Relaxed structures from a DFT study of these cases:
- a 2-atom Sn cluster on bare tetragonal W2N(001), of the β-Mo2N type
- a single Sn adatom on bare tetragonal W2N(001), of the β-Mo2N type
- a 3-atom Sn cluster on bare tetragonal W2N(001), of the β-Mo2N type
- a 4-atom Sn cluster on bare tetragonal W2N(001), of the β-Mo2N type
- a 5-atom Sn cluster on bare tetragonal W2N(001), of the β-Mo2N type
- a 6-atom Sn cluster on bare tetragonal W2N(001), of the β-Mo2N type

They can include metastable forms and reference structures, such as a clean host or a free molecule. Learned potentials proposed many of the starting structures, and made any amorphous part.

A slab (N32SnW64), relaxed in PBEsol with the first 48 atoms held:
97
Lattice="12.1025 0 0 0 12.1025 0 0 0 24.8" pbc="T T F"
W 3.026 0 2
W 9.077 0 2
W 0 3.026 2
W 6.051 3.026 2
W 3.026 6.051 2
W 9.077 6.051 2
W 0 9.077 2
W 6.051 9.077 2
N 4.538 1.513 2.143
N 10.59 1.513 2.143
N 1.513 4.538 2.143
N 7.564 4.538 2.143
N 4.538 7.564 2.143
N 10.59 7.564 2.143
N 1.513 10.59 2.143
N 7.564 10.59 2.143
W 0 0 2.286
W 6.051 0 2.286
W 3.026 3.026 2.286
W 9.077 3.026 2.286
W 0 6.051 2.286
W 6.051 6.051 2.286
W 3.026 9.077 2.286
W 9.077 9.077 2.286
W 1.513 1.513 3.96
W 7.564 1.513 3.96
W 4.538 4.538 3.96
W 10.59 4.538 3.96
W 1.513 7.564 3.96
W 7.564 7.564 3.96
W 4.538 10.59 3.96
W 10.59 10.59 3.96
N 3.026 0 4.103
N 9.077 0 4.103
N 0 3.026 4.103
N 6.051 3.026 4.103
N 3.026 6.051 4.103
N 9.077 6.051 4.103
N 0 9.077 4.103
N 6.051 9.077 4.103
W 4.538 1.513 4.246
W 10.59 1.513 4.246
W 1.513 4.538 4.246
W 7.564 4.538 4.246
W 4.538 7.564 4.246
W 10.59 7.564 4.246
W 1.513 10.59 4.246
W 7.564 10.59 4.246
W 12.095 -0.001 6.137
N 1.507 1.519 6.071
N 7.561 1.507 6.067
W 3.027 3.034 6.138
W 9.075 3.018 6.137
N 4.542 4.544 6.067
N 10.595 4.533 6.071
W 0.008 6.053 6.137
W 6.061 6.062 6.119
N 1.519 7.568 6.067
N 7.563 7.565 6.064
W 3.036 9.086 6.119
W 9.066 9.067 6.119
N 4.539 10.589 6.064
N 10.584 10.586 6.067
W 6.042 12.092 6.119
W 3.015 0.01 6.32
W 9.098 0.021 6.318
W 0 3.026 6.328
W 6.051 3.026 6.324
W 3.005 6.03 6.318
W 9.087 6.041 6.32
W 0 9.077 6.324
W 6.051 9.077 6.314
W 4.538 1.511 7.969
W 10.588 1.511 7.973
W 1.515 4.54 7.973
W 7.564 4.54 7.969
W 4.559 7.585 8.008
W 10.588 7.564 7.969
W 1.514 10.59 7.969
W 7.543 10.569 8.008
W 1.526 1.5 8.066
W 7.591 1.54 8.064
W 4.512 4.512 8.064
W 10.576 4.552 8.066
W 1.486 7.537 8.064
W 7.544 7.585 8.1
W 4.559 10.57 8.1
W 10.617 10.616 8.064
N 0.005 0.018 8.35
N 6.047 0.055 8.273
N 3.007 3.02 8.35
N 9.095 3.031 8.35
N 6.055 5.996 8.273
N 12.097 6.033 8.35
N 2.97 9.081 8.273
N 9.132 9.073 8.273
Sn 6.051 9.077 9.972

A slab (N32SnW64, net moment 0.1 μB), relaxed in r2SCAN+rVV10 with the first 48 atoms held:
97
Lattice="12.1025 0 0 0 12.1025 0 0 0 24.8" pbc="T T F"
W 3.026 0 2
W 9.077 0 2
W 0 3.026 2
W 6.051 3.026 2
W 3.026 6.051 2
W 9.077 6.051 2
W 0 9.077 2
W 6.051 9.077 2
N 4.538 1.513 2.143
N 10.59 1.513 2.143
N 1.513 4.538 2.143
N 7.564 4.538 2.143
N 4.538 7.564 2.143
N 10.59 7.564 2.143
N 1.513 10.59 2.143
N 7.564 10.59 2.143
W 0 0 2.286
W 6.051 0 2.286
W 3.026 3.026 2.286
W 9.077 3.026 2.286
W 0 6.051 2.286
W 6.051 6.051 2.286
W 3.026 9.077 2.286
W 9.077 9.077 2.286
W 1.513 1.513 3.96
W 7.564 1.513 3.96
W 4.538 4.538 3.96
W 10.59 4.538 3.96
W 1.513 7.564 3.96
W 7.564 7.564 3.96
W 4.538 10.59 3.96
W 10.59 10.59 3.96
N 3.026 0 4.103
N 9.077 0 4.103
N 0 3.026 4.103
N 6.051 3.026 4.103
N 3.026 6.051 4.103
N 9.077 6.051 4.103
N 0 9.077 4.103
N 6.051 9.077 4.103
W 4.538 1.513 4.246
W 10.59 1.513 4.246
W 1.513 4.538 4.246
W 7.564 4.538 4.246
W 4.538 7.564 4.246
W 10.59 7.564 4.246
W 1.513 10.59 4.246
W 7.564 10.59 4.246
N 1.506 1.52 6.079
N 7.557 1.503 6.073
W 3.027 3.037 6.146
W 9.075 3.014 6.146
N 4.545 4.548 6.073
N 10.597 4.532 6.079
W 0.011 6.053 6.146
W 6.06 6.067 6.115
N 1.522 7.571 6.073
N 7.566 7.562 6.066
W 3.041 9.086 6.115
W 9.062 9.068 6.115
N 4.537 10.592 6.066
N 10.58 10.583 6.073
W 6.042 12.087 6.115
W 12.091 12.101 6.146
W 3.014 0.012 6.338
W 9.102 0.025 6.336
W 0 3.026 6.347
W 6.051 3.026 6.341
W 3 6.026 6.336
W 9.088 6.04 6.338
W 0 9.077 6.341
W 6.051 9.077 6.331
W 4.543 1.508 7.97
W 10.587 1.51 7.975
W 1.515 4.541 7.975
W 7.559 4.544 7.97
W 4.561 7.587 8.017
W 10.585 7.569 7.97
W 1.518 10.585 7.97
W 7.541 10.567 8.018
W 1.531 1.495 8.082
W 7.602 1.553 8.078
W 4.501 4.498 8.078
W 10.572 4.556 8.081
W 1.473 7.526 8.078
W 7.534 7.595 8.114
W 4.57 10.56 8.114
W 10.63 10.627 8.078
N 6.051 0.061 8.277
N 6.051 5.99 8.276
N 2.964 9.077 8.276
N 9.138 9.077 8.276
N 0.012 0.024 8.383
N 3.002 3.014 8.383
N 9.101 3.037 8.383
N 12.091 6.027 8.383
Sn 6.051 9.077 10.006

A slab (N32SnW64), relaxed in RPBE with the first 48 atoms held:
97
Lattice="12.1025 0 0 0 12.1025 0 0 0 24.8" pbc="T T F"
W 3.026 0 2
W 9.077 0 2
W 0 3.026 2
W 6.051 3.026 2
W 3.026 6.051 2
W 9.077 6.051 2
W 0 9.077 2
W 6.051 9.077 2
N 4.538 1.513 2.143
N 10.59 1.513 2.143
N 1.513 4.538 2.143
N 7.564 4.538 2.143
N 4.538 7.564 2.143
N 10.59 7.564 2.143
N 1.513 10.59 2.143
N 7.564 10.59 2.143
W 0 0 2.286
W 6.051 0 2.286
W 3.026 3.026 2.286
W 9.077 3.026 2.286
W 0 6.051 2.286
W 6.051 6.051 2.286
W 3.026 9.077 2.286
W 9.077 9.077 2.286
W 1.513 1.513 3.96
W 7.564 1.513 3.96
W 4.538 4.538 3.96
W 10.59 4.538 3.96
W 1.513 7.564 3.96
W 7.564 7.564 3.96
W 4.538 10.59 3.96
W 10.59 10.59 3.96
N 3.026 0 4.103
N 9.077 0 4.103
N 0 3.026 4.103
N 6.051 3.026 4.103
N 3.026 6.051 4.103
N 9.077 6.051 4.103
N 0 9.077 4.103
N 6.051 9.077 4.103
W 4.538 1.513 4.246
W 10.59 1.513 4.246
W 1.513 4.538 4.246
W 7.564 4.538 4.246
W 4.538 7.564 4.246
W 10.59 7.564 4.246
W 1.513 10.59 4.246
W 7.564 10.59 4.246
N 1.508 1.518 6.136
N 7.559 1.507 6.132
N 4.543 4.545 6.132
N 10.595 4.533 6.136
N 1.519 7.569 6.132
N 7.565 7.563 6.127
N 4.538 10.591 6.127
N 10.584 10.585 6.132
W 3.028 3.033 6.215
W 9.075 3.019 6.215
W 0.007 6.054 6.215
W 6.061 6.066 6.203
W 3.04 9.087 6.203
W 9.062 9.067 6.203
W 6.041 12.088 6.203
W 12.096 12.1 6.215
W 3.015 0.011 6.409
W 9.097 0.02 6.403
W 0 3.026 6.416
W 6.051 3.026 6.411
W 3.006 6.031 6.403
W 9.088 6.04 6.409
W 0 9.077 6.411
W 6.051 9.077 6.405
W 4.537 1.511 8.084
W 10.586 1.509 8.086
W 1.516 4.542 8.086
W 7.566 4.54 8.084
W 4.563 7.589 8.135
W 10.588 7.562 8.084
W 1.515 10.592 8.084
W 7.539 10.565 8.134
W 1.525 1.5 8.174
W 7.593 1.538 8.17
W 4.51 4.513 8.17
W 10.578 4.551 8.174
W 1.488 7.535 8.17
W 7.535 7.593 8.214
W 4.568 10.561 8.214
W 10.615 10.618 8.17
N 6.049 0.059 8.421
N 6.054 5.992 8.421
N 2.967 9.079 8.42
N 9.136 9.075 8.421
N 0.005 0.02 8.508
N 3.006 3.021 8.508
N 9.097 3.03 8.508
N 12.098 6.032 8.508
Sn 6.051 9.077 10.209

A slab (N32Sn2W64), relaxed in PBEsol with the first 48 atoms held:
98
Lattice="12.1025 0 0 0 12.1025 0 0 0 24.8" pbc="T T F"
W 3.026 0 2
W 9.077 0 2
W 0 3.026 2
W 6.051 3.026 2
W 3.026 6.051 2
W 9.077 6.051 2
W 0 9.077 2
W 6.051 9.077 2
N 4.538 1.513 2.143
N 10.59 1.513 2.143
N 1.513 4.538 2.143
N 7.564 4.538 2.143
N 4.538 7.564 2.143
N 10.59 7.564 2.143
N 1.513 10.59 2.143
N 7.564 10.59 2.143
W 0 0 2.286
W 6.051 0 2.286
W 3.026 3.026 2.286
W 9.077 3.026 2.286
W 0 6.051 2.286
W 6.051 6.051 2.286
W 3.026 9.077 2.286
W 9.077 9.077 2.286
W 1.513 1.513 3.96
W 7.564 1.513 3.96
W 4.538 4.538 3.96
W 10.59 4.538 3.96
W 1.513 7.564 3.96
W 7.564 7.564 3.96
W 4.538 10.59 3.96
W 10.59 10.59 3.96
N 3.026 0 4.103
N 9.077 0 4.103
N 0 3.026 4.103
N 6.051 3.026 4.103
N 3.026 6.051 4.103
N 9.077 6.051 4.103
N 0 9.077 4.103
N 6.051 9.077 4.103
W 4.538 1.513 4.246
W 10.59 1.513 4.246
W 1.513 4.538 4.246
W 7.564 4.538 4.246
W 4.538 7.564 4.246
W 10.59 7.564 4.246
W 1.513 10.59 4.246
W 7.564 10.59 4.246
W 9.079 9.084 5.942
W 6.027 0.001 6.112
N 1.503 1.51 6.074
N 7.561 1.506 6.064
W 3.021 3.029 6.128
W 9.078 3.021 6.136
N 4.544 4.548 6.073
N 10.594 4.531 6.068
W 0.008 6.051 6.13
W 6.059 6.066 6.149
N 1.516 7.568 6.068
N 7.581 7.576 6.082
W 3.04 9.085 6.134
N 4.535 10.589 6.067
N 10.579 10.58 6.076
W 12.083 12.087 6.161
W 3.017 0.007 6.325
W 9.125 0.043 6.321
W 0.004 3.031 6.329
W 6.052 3.023 6.319
W 3.006 6.033 6.325
W 9.071 6.038 6.318
W 0.012 9.1 6.333
W 6.041 9.056 6.308
W 4.531 1.534 7.969
W 10.583 1.533 7.985
W 1.52 4.539 7.975
W 7.578 4.512 7.968
W 4.544 7.607 8.014
W 10.557 7.568 7.975
N 9.075 9.081 7.965
W 1.533 10.583 7.983
W 7.559 10.572 7.973
W 1.526 1.505 8.069
W 7.584 1.522 8.059
W 4.52 4.508 8.068
W 10.584 4.573 8.062
W 1.473 7.537 8.062
W 7.456 7.472 8.119
W 4.607 10.575 8.098
W 10.668 10.69 8.112
N 6.032 0.076 8.274
N 3.002 3.025 8.349
N 9.096 3.032 8.348
N 0.003 6.034 8.343
N 6.01 5.953 8.336
N 2.982 9.086 8.3
N 0.04 0.049 8.396
Sn 6.093 9.11 10.049
Sn 9.197 9.087 10.277

A slab (N32Sn2W64, net moment 0.4 μB), relaxed in r2SCAN+rVV10 with the first 48 atoms held:
98
Lattice="12.1025 0 0 0 12.1025 0 0 0 24.8" pbc="T T F"
W 3.026 0 2
W 9.077 0 2
W 0 3.026 2
W 6.051 3.026 2
W 3.026 6.051 2
W 9.077 6.051 2
W 0 9.077 2
W 6.051 9.077 2
N 4.538 1.513 2.143
N 10.59 1.513 2.143
N 1.513 4.538 2.143
N 7.564 4.538 2.143
N 4.538 7.564 2.143
N 10.59 7.564 2.143
N 1.513 10.59 2.143
N 7.564 10.59 2.143
W 0 0 2.286
W 6.051 0 2.286
W 3.026 3.026 2.286
W 9.077 3.026 2.286
W 0 6.051 2.286
W 6.051 6.051 2.286
W 3.026 9.077 2.286
W 9.077 9.077 2.286
W 1.513 1.513 3.96
W 7.564 1.513 3.96
W 4.538 4.538 3.96
W 10.59 4.538 3.96
W 1.513 7.564 3.96
W 7.564 7.564 3.96
W 4.538 10.59 3.96
W 10.59 10.59 3.96
N 3.026 0 4.103
N 9.077 0 4.103
N 0 3.026 4.103
N 6.051 3.026 4.103
N 3.026 6.051 4.103
N 9.077 6.051 4.103
N 0 9.077 4.103
N 6.051 9.077 4.103
W 4.538 1.513 4.246
W 10.59 1.513 4.246
W 1.513 4.538 4.246
W 7.564 4.538 4.246
W 4.538 7.564 4.246
W 10.59 7.564 4.246
W 1.513 10.59 4.246
W 7.564 10.59 4.246
W 9.08 9.082 5.916
W 6.022 0.002 6.114
N 1.499 1.508 6.081
N 7.557 1.501 6.069
W 3.017 3.031 6.132
W 9.079 3.018 6.14
N 10.593 4.526 6.074
N 4.547 4.552 6.082
W 0.013 6.048 6.136
N 1.517 7.568 6.073
N 7.592 7.584 6.095
W 3.042 9.086 6.133
N 4.531 10.589 6.07
N 10.57 10.571 6.09
W 6.061 6.072 6.159
W 12.083 12.089 6.168
W 3.016 0.009 6.342
W 9.138 0.052 6.34
W 0.009 3.038 6.349
W 6.051 3.022 6.334
W 3.002 6.028 6.345
W 9.075 6.041 6.336
W 6.038 9.05 6.326
W 0.014 9.104 6.352
W 4.531 1.537 7.972
W 10.578 1.535 7.99
W 1.523 4.539 7.982
W 7.584 4.508 7.966
W 4.537 7.62 8.023
W 10.547 7.579 7.98
N 9.068 9.082 7.952
W 1.536 10.577 7.985
W 7.563 10.566 7.977
W 1.535 1.504 8.083
W 7.59 1.525 8.07
W 4.521 4.499 8.082
W 10.588 4.587 8.075
W 1.465 7.529 8.075
W 7.427 7.453 8.137
W 4.627 10.573 8.11
W 10.688 10.711 8.133
N 6.033 0.087 8.286
N 2.978 9.088 8.313
N 0.056 0.065 8.432
N 3 3.025 8.38
N 9.104 3.038 8.375
N 5.992 5.934 8.368
N 0.004 6.034 8.373
Sn 6.115 9.122 10.075
Sn 9.239 9.112 10.263

A slab (N32Sn2W64), relaxed in RPBE with the first 48 atoms held:
98
Lattice="12.1025 0 0 0 12.1025 0 0 0 24.8" pbc="T T F"
W 3.026 0 2
W 9.077 0 2
W 0 3.026 2
W 6.051 3.026 2
W 3.026 6.051 2
W 9.077 6.051 2
W 0 9.077 2
W 6.051 9.077 2
N 4.538 1.513 2.143
N 10.59 1.513 2.143
N 1.513 4.538 2.143
N 7.564 4.538 2.143
N 4.538 7.564 2.143
N 10.59 7.564 2.143
N 1.513 10.59 2.143
N 7.564 10.59 2.143
W 0 0 2.286
W 6.051 0 2.286
W 3.026 3.026 2.286
W 9.077 3.026 2.286
W 0 6.051 2.286
W 6.051 6.051 2.286
W 3.026 9.077 2.286
W 9.077 9.077 2.286
W 1.513 1.513 3.96
W 7.564 1.513 3.96
W 4.538 4.538 3.96
W 10.59 4.538 3.96
W 1.513 7.564 3.96
W 7.564 7.564 3.96
W 4.538 10.59 3.96
W 10.59 10.59 3.96
N 3.026 0 4.103
N 9.077 0 4.103
N 0 3.026 4.103
N 6.051 3.026 4.103
N 3.026 6.051 4.103
N 9.077 6.051 4.103
N 0 9.077 4.103
N 6.051 9.077 4.103
W 4.538 1.513 4.246
W 10.59 1.513 4.246
W 1.513 4.538 4.246
W 7.564 4.538 4.246
W 4.538 7.564 4.246
W 10.59 7.564 4.246
W 1.513 10.59 4.246
W 7.564 10.59 4.246
W 9.081 9.083 6.017
N 1.502 1.508 6.141
N 7.559 1.507 6.129
N 4.543 4.548 6.14
N 10.594 4.532 6.134
N 1.518 7.57 6.135
N 7.579 7.572 6.139
N 4.533 10.591 6.135
N 10.582 10.583 6.136
W 3.02 3.028 6.209
W 9.077 3.023 6.215
W 0.007 6.053 6.209
W 6.061 6.071 6.233
W 3.042 9.087 6.224
W 6.026 12.1 6.199
W 12.084 12.087 6.238
W 3.014 0.006 6.417
W 9.119 0.042 6.407
W 0.004 3.031 6.418
W 6.05 3.025 6.405
W 3.006 6.034 6.412
W 9.078 6.045 6.407
W 0.008 9.094 6.424
W 6.045 9.062 6.398
W 4.527 1.533 8.084
W 10.581 1.526 8.096
W 1.521 4.539 8.09
W 7.577 4.519 8.08
W 4.552 7.605 8.136
W 10.553 7.571 8.098
N 9.072 9.077 8.075
W 1.524 10.585 8.098
W 7.56 10.568 8.101
W 1.523 1.504 8.179
W 7.586 1.528 8.164
W 4.518 4.513 8.175
W 10.585 4.57 8.17
W 1.48 7.537 8.171
W 7.465 7.502 8.231
W 4.608 10.563 8.213
W 10.649 10.675 8.224
N 6.034 0.079 8.421
N 3.001 3.026 8.513
N 9.098 3.034 8.507
N 0.004 6.034 8.501
N 6.019 5.959 8.485
N 2.979 9.084 8.457
N 0.031 0.043 8.552
Sn 6.1 9.118 10.3
Sn 9.197 9.101 10.528

A slab (N32Sn3W64), relaxed in PBEsol with the first 48 atoms held:
99
Lattice="12.1025 0 0 0 12.1025 0 0 0 24.8" pbc="T T F"
W 3.026 0 2
W 9.077 0 2
W 0 3.026 2
W 6.051 3.026 2
W 3.026 6.051 2
W 9.077 6.051 2
W 0 9.077 2
W 6.051 9.077 2
N 4.538 1.513 2.143
N 10.59 1.513 2.143
N 1.513 4.538 2.143
N 7.564 4.538 2.143
N 4.538 7.564 2.143
N 10.59 7.564 2.143
N 1.513 10.59 2.143
N 7.564 10.59 2.143
W 0 0 2.286
W 6.051 0 2.286
W 3.026 3.026 2.286
W 9.077 3.026 2.286
W 0 6.051 2.286
W 6.051 6.051 2.286
W 3.026 9.077 2.286
W 9.077 9.077 2.286
W 1.513 1.513 3.96
W 7.564 1.513 3.96
W 4.538 4.538 3.96
W 10.59 4.538 3.96
W 1.513 7.564 3.96
W 7.564 7.564 3.96
W 4.538 10.59 3.96
W 10.59 10.59 3.96
N 3.026 0 4.103
N 9.077 0 4.103
N 0 3.026 4.103
N 6.051 3.026 4.103
N 3.026 6.051 4.103
N 9.077 6.051 4.103
N 0 9.077 4.103
N 6.051 9.077 4.103
W 4.538 1.513 4.246
W 10.59 1.513 4.246
W 1.513 4.538 4.246
W 7.564 4.538 4.246
W 4.538 7.564 4.246
W 10.59 7.564 4.246
W 1.513 10.59 4.246
W 7.564 10.59 4.246
W 6.056 12.098 5.932
N 1.504 1.516 6.069
N 7.548 1.505 6.07
W 3.022 3.029 6.134
W 9.072 3.002 6.15
N 4.535 4.547 6.069
N 10.586 4.528 6.071
W 0.01 6.042 6.128
W 6.056 6.071 6.145
N 1.523 7.568 6.071
N 7.564 7.569 6.065
W 3.05 9.082 6.15
W 9.09 9.064 6.09
N 4.546 10.606 6.07
N 10.585 10.59 6.065
W 12.083 12.098 6.145
W 9.12 0.056 6.3
W 0.019 3.043 6.327
W 6.06 3.041 6.323
W 3.008 6.032 6.327
W 9.076 6.046 6.319
W 5.995 9.034 6.3
W 0.006 9.078 6.319
W 3.01 12.094 6.323
W 4.58 1.471 7.986
W 10.591 1.484 8.028
W 1.513 4.538 7.976
W 7.553 4.561 7.974
W 10.609 7.544 7.959
W 4.568 7.563 8.027
W 1.49 10.601 7.974
W 7.547 10.607 7.967
N 6.058 12.096 7.959
W 1.559 1.524 8.062
W 7.689 1.602 8.111
W 4.527 4.492 8.062
W 10.595 4.575 8.063
W 1.476 7.559 8.062
W 7.512 7.612 8.099
W 4.45 10.465 8.111
W 10.542 10.642 8.099
N 9.154 9 8.205
N 0.045 0.007 8.325
N 6.044 6.006 8.325
N 3.018 3.033 8.351
N 9.126 3.116 8.351
N 0.022 6.03 8.362
N 2.936 9.028 8.351
Sn 6.102 9.15 10.057
Sn 9.004 12.052 10.057
Sn 5.92 0.133 10.433

A slab (N32Sn3W64), relaxed in PBEsol with the first 48 atoms held:
99
Lattice="12.1025 0 0 0 12.1025 0 0 0 24.8" pbc="T T F"
W 3.026 0 2
W 9.077 0 2
W 0 3.026 2
W 6.051 3.026 2
W 3.026 6.051 2
W 9.077 6.051 2
W 0 9.077 2
W 6.051 9.077 2
N 4.538 1.513 2.143
N 10.59 1.513 2.143
N 1.513 4.538 2.143
N 7.564 4.538 2.143
N 4.538 7.564 2.143
N 10.59 7.564 2.143
N 1.513 10.59 2.143
N 7.564 10.59 2.143
W 0 0 2.286
W 6.051 0 2.286
W 3.026 3.026 2.286
W 9.077 3.026 2.286
W 0 6.051 2.286
W 6.051 6.051 2.286
W 3.026 9.077 2.286
W 9.077 9.077 2.286
W 1.513 1.513 3.96
W 7.564 1.513 3.96
W 4.538 4.538 3.96
W 10.59 4.538 3.96
W 1.513 7.564 3.96
W 7.564 7.564 3.96
W 4.538 10.59 3.96
W 10.59 10.59 3.96
N 3.026 0 4.103
N 9.077 0 4.103
N 0 3.026 4.103
N 6.051 3.026 4.103
N 3.026 6.051 4.103
N 9.077 6.051 4.103
N 0 9.077 4.103
N 6.051 9.077 4.103
W 4.538 1.513 4.246
W 10.59 1.513 4.246
W 1.513 4.538 4.246
W 7.564 4.538 4.246
W 4.538 7.564 4.246
W 10.59 7.564 4.246
W 1.513 10.59 4.246
W 7.564 10.59 4.246
W 9.088 9.087 5.935
W 6.028 0.006 6.119
N 1.508 1.508 6.069
N 7.564 1.51 6.063
W 3.023 3.024 6.126
W 9.086 3.032 6.137
N 4.545 4.545 6.074
N 10.592 4.529 6.07
W 0.005 6.028 6.12
W 6.056 6.056 6.139
N 1.51 7.564 6.063
N 7.581 7.582 6.074
W 3.033 9.086 6.137
N 4.529 10.592 6.07
N 10.584 10.584 6.069
W 12.085 12.085 6.156
W 3.02 0.007 6.327
W 9.132 0.041 6.322
W 0.007 3.021 6.327
W 6.04 3.007 6.319
W 3.007 6.04 6.32
W 9.064 6.029 6.294
W 0.041 9.132 6.322
W 6.029 9.064 6.295
W 4.532 1.537 7.97
W 10.586 1.526 7.99
W 1.537 4.532 7.97
W 7.62 4.538 8.01
W 4.539 7.62 8.011
W 10.539 7.569 7.958
N 9.073 9.074 7.962
W 7.569 10.54 7.959
W 1.526 10.586 7.99
W 1.51 1.511 8.063
W 7.562 1.488 8.054
W 4.495 4.495 8.067
W 10.567 4.616 8.099
W 7.416 7.415 8.109
W 1.488 7.563 8.054
W 4.617 10.567 8.099
W 10.678 10.678 8.126
N 6.026 0.063 8.291
N 9.101 2.983 8.314
N 5.949 5.949 8.306
N 0.062 6.027 8.292
N 2.984 9.101 8.314
N 0.043 0.043 8.405
N 2.998 2.999 8.364
Sn 9.111 6.15 10.05
Sn 6.156 9.112 10.051
Sn 9.339 9.328 10.406

A slab (N32Sn3W64, net moment 1 μB), relaxed in PBEsol with the first 48 atoms held:
99
Lattice="12.1025 0 0 0 12.1025 0 0 0 24.8" pbc="T T F"
W 3.026 0 2
W 9.077 0 2
W 0 3.026 2
W 6.051 3.026 2
W 3.026 6.051 2
W 9.077 6.051 2
W 0 9.077 2
W 6.051 9.077 2
N 4.538 1.513 2.143
N 10.59 1.513 2.143
N 1.513 4.538 2.143
N 7.564 4.538 2.143
N 4.538 7.564 2.143
N 10.59 7.564 2.143
N 1.513 10.59 2.143
N 7.564 10.59 2.143
W 0 0 2.286
W 6.051 0 2.286
W 3.026 3.026 2.286
W 9.077 3.026 2.286
W 0 6.051 2.286
W 6.051 6.051 2.286
W 3.026 9.077 2.286
W 9.077 9.077 2.286
W 1.513 1.513 3.96
W 7.564 1.513 3.96
W 4.538 4.538 3.96
W 10.59 4.538 3.96
W 1.513 7.564 3.96
W 7.564 7.564 3.96
W 4.538 10.59 3.96
W 10.59 10.59 3.96
N 3.026 0 4.103
N 9.077 0 4.103
N 0 3.026 4.103
N 6.051 3.026 4.103
N 3.026 6.051 4.103
N 9.077 6.051 4.103
N 0 9.077 4.103
N 6.051 9.077 4.103
W 4.538 1.513 4.246
W 10.59 1.513 4.246
W 1.513 4.538 4.246
W 7.564 4.538 4.246
W 4.538 7.564 4.246
W 10.59 7.564 4.246
W 1.513 10.59 4.246
W 7.564 10.59 4.246
W 0 6.051 5.881
W 0 0 6.142
W 6.051 0 6.13
N 1.511 1.515 6.072
N 7.569 1.518 6.077
W 3.028 3.024 6.136
N 4.537 4.541 6.072
N 10.6 4.548 6.08
W 6.051 6.051 6.142
N 1.503 7.554 6.079
N 7.566 7.562 6.072
W 9.075 9.079 6.137
N 4.534 10.585 6.078
N 10.592 10.588 6.072
W 9.092 3.041 6.166
W 3.01 9.062 6.166
W 9.08 0.002 6.328
W 6.053 3.029 6.328
W 12.081 3.013 6.331
W 9.064 6.03 6.331
W 3.039 6.072 6.331
W 0.021 9.09 6.331
W 6.049 9.074 6.328
W 3.022 12.1 6.328
N 0.001 6.051 7.858
W 4.548 1.503 7.976
W 10.593 1.493 7.982
W 7.544 4.542 7.982
W 1.481 4.57 7.972
W 10.622 7.532 7.972
W 4.559 7.561 7.982
W 1.51 10.61 7.982
W 7.555 10.599 7.976
W 1.53 1.526 8.067
W 7.568 1.517 8.073
W 4.525 4.521 8.067
W 10.547 4.496 8.12
W 1.556 7.607 8.12
W 7.577 7.581 8.067
W 4.534 10.585 8.073
W 10.572 10.576 8.067
N 0 0 8.338
N 6.051 0 8.332
N 3.036 3.015 8.333
N 6.051 6.051 8.338
N 9.066 9.087 8.333
N 9.055 3.004 8.387
N 3.047 9.099 8.387
Sn 12.101 6.059 10.255
Sn 0.035 5.95 13.033
Sn 0.144 5.652 15.655

A slab (N32Sn3W64, net moment 0.1 μB), relaxed in r2SCAN+rVV10 with the first 48 atoms held:
99
Lattice="12.1025 0 0 0 12.1025 0 0 0 24.8" pbc="T T F"
W 3.026 0 2
W 9.077 0 2
W 0 3.026 2
W 6.051 3.026 2
W 3.026 6.051 2
W 9.077 6.051 2
W 0 9.077 2
W 6.051 9.077 2
N 4.538 1.513 2.143
N 10.59 1.513 2.143
N 1.513 4.538 2.143
N 7.564 4.538 2.143
N 4.538 7.564 2.143
N 10.59 7.564 2.143
N 1.513 10.59 2.143
N 7.564 10.59 2.143
W 0 0 2.286
W 6.051 0 2.286
W 3.026 3.026 2.286
W 9.077 3.026 2.286
W 0 6.051 2.286
W 6.051 6.051 2.286
W 3.026 9.077 2.286
W 9.077 9.077 2.286
W 1.513 1.513 3.96
W 7.564 1.513 3.96
W 4.538 4.538 3.96
W 10.59 4.538 3.96
W 1.513 7.564 3.96
W 7.564 7.564 3.96
W 4.538 10.59 3.96
W 10.59 10.59 3.96
N 3.026 0 4.103
N 9.077 0 4.103
N 0 3.026 4.103
N 6.051 3.026 4.103
N 3.026 6.051 4.103
N 9.077 6.051 4.103
N 0 9.077 4.103
N 6.051 9.077 4.103
W 4.538 1.513 4.246
W 10.59 1.513 4.246
W 1.513 4.538 4.246
W 7.564 4.538 4.246
W 4.538 7.564 4.246
W 10.59 7.564 4.246
W 1.513 10.59 4.246
W 7.564 10.59 4.246
W 6.053 12.1 5.903
N 1.5 1.512 6.076
N 7.539 1.497 6.082
W 3.022 3.029 6.139
N 4.537 4.549 6.075
N 10.584 4.523 6.079
W 0.012 6.041 6.133
N 1.527 7.569 6.079
N 7.567 7.57 6.071
W 9.089 9.063 6.065
N 4.553 10.614 6.081
N 10.582 10.584 6.072
W 9.073 2.997 6.159
W 6.059 6.074 6.156
W 3.054 9.082 6.159
W 12.08 12.095 6.155
W 9.138 0.075 6.321
W 0.023 3.047 6.348
W 6.057 3.038 6.343
W 3.005 6.029 6.348
W 9.076 6.042 6.334
W 5.977 9.016 6.321
W 0.01 9.079 6.335
W 3.013 12.097 6.344
N 6.07 12.085 7.939
W 4.598 1.456 7.995
W 10.595 1.482 8.04
W 1.513 4.538 7.981
W 7.552 4.56 7.978
W 10.605 7.549 7.954
W 4.571 7.56 8.039
W 1.491 10.602 7.979
W 7.549 10.607 7.959
W 1.568 1.534 8.077
W 7.707 1.619 8.131
W 4.521 4.484 8.077
W 10.593 4.591 8.077
W 1.462 7.562 8.077
W 7.491 7.604 8.114
W 4.434 10.448 8.13
W 10.552 10.668 8.114
N 9.157 8.999 8.178
N 0.062 0.017 8.358
N 3.02 3.033 8.381
N 9.142 3.132 8.382
N 0.024 6.029 8.395
N 6.037 5.992 8.357
N 2.921 9.013 8.383
Sn 6.121 9.18 10.077
Sn 8.976 12.035 10.078
Sn 5.878 0.181 10.447
